Relaxed point defects in Rb2PdH4 (P42/mnm)

Each is one defect in a periodic cell, named by the atoms that it adds and removes. Nearby atoms may have rearranged, and its site needn't be the most stable one. Unless it was free, the lattice is the bulk crystal's, which may come from another functional.

One interstitial H atom (H33Pd8Rb16, charge -1), loosely relaxed in r2SCAN:
57
Lattice="-11.7334 0 0 0 -11.7334 0 -5.8667 -5.8667 8.5695" pbc="T T T"
H -11.76 -11.785 1.645
H -5.848 -11.773 1.635
H -11.706 -5.906 1.648
H -5.84 -5.853 1.645
Rb -8.771 -11.681 2.039
Rb -5.953 -8.842 2.029
Rb -2.976 -11.751 2.073
Rb -5.862 -2.914 2.08
Rb -11.731 -8.841 2.158
Rb -8.784 -5.875 2.175
Rb -2.932 -5.882 2.165
Rb -11.738 -2.946 2.167
H -2.935 -8.813 2.612
H -8.807 -2.945 2.641
H -2.947 -2.934 2.593
H -8.838 -8.785 2.677
H -4.132 -13.484 4.241
H -4.116 -7.652 4.248
Pd -2.968 -2.923 4.245
H -9.991 -13.524 4.28
H -13.499 -9.972 4.278
H -7.652 -9.973 4.291
Pd -8.819 -8.803 4.318
Pd -2.943 -8.81 4.261
H -9.983 -7.633 4.323
H -13.532 -4.088 4.271
H -7.63 -4.101 4.303
Pd -8.812 -2.944 4.291
H -8.822 -14.672 5.94
H -14.714 -14.642 5.889
H -14.685 -8.8 5.912
H -8.796 -8.821 5.97
Rb -5.871 -14.678 6.409
Rb -8.826 -11.753 6.39
Rb -14.679 -11.735 6.394
Rb -5.869 -8.787 6.387
Rb -11.825 -14.685 6.527
Rb -11.726 -8.76 6.469
Rb -8.863 -5.89 6.475
Rb -14.661 -5.809 6.515
H -11.754 -11.672 6.915
H -5.894 -11.72 6.919
H -11.73 -5.892 6.901
H -5.939 -5.871 6.914
Pd -11.804 -17.552 8.555
H -10.543 -16.47 8.557
H -16.568 -16.408 8.568
H -13.156 -16.22 8.553
H -7.029 -12.92 8.568
H -12.983 -12.742 8.568
Pd -11.725 -11.685 8.564
Pd -5.866 -11.748 8.568
H -16.438 -10.573 8.567
H -10.457 -10.624 8.561
H -12.867 -7.092 8.557
H -7.023 -7.142 8.56
Pd -5.923 -5.906 8.565
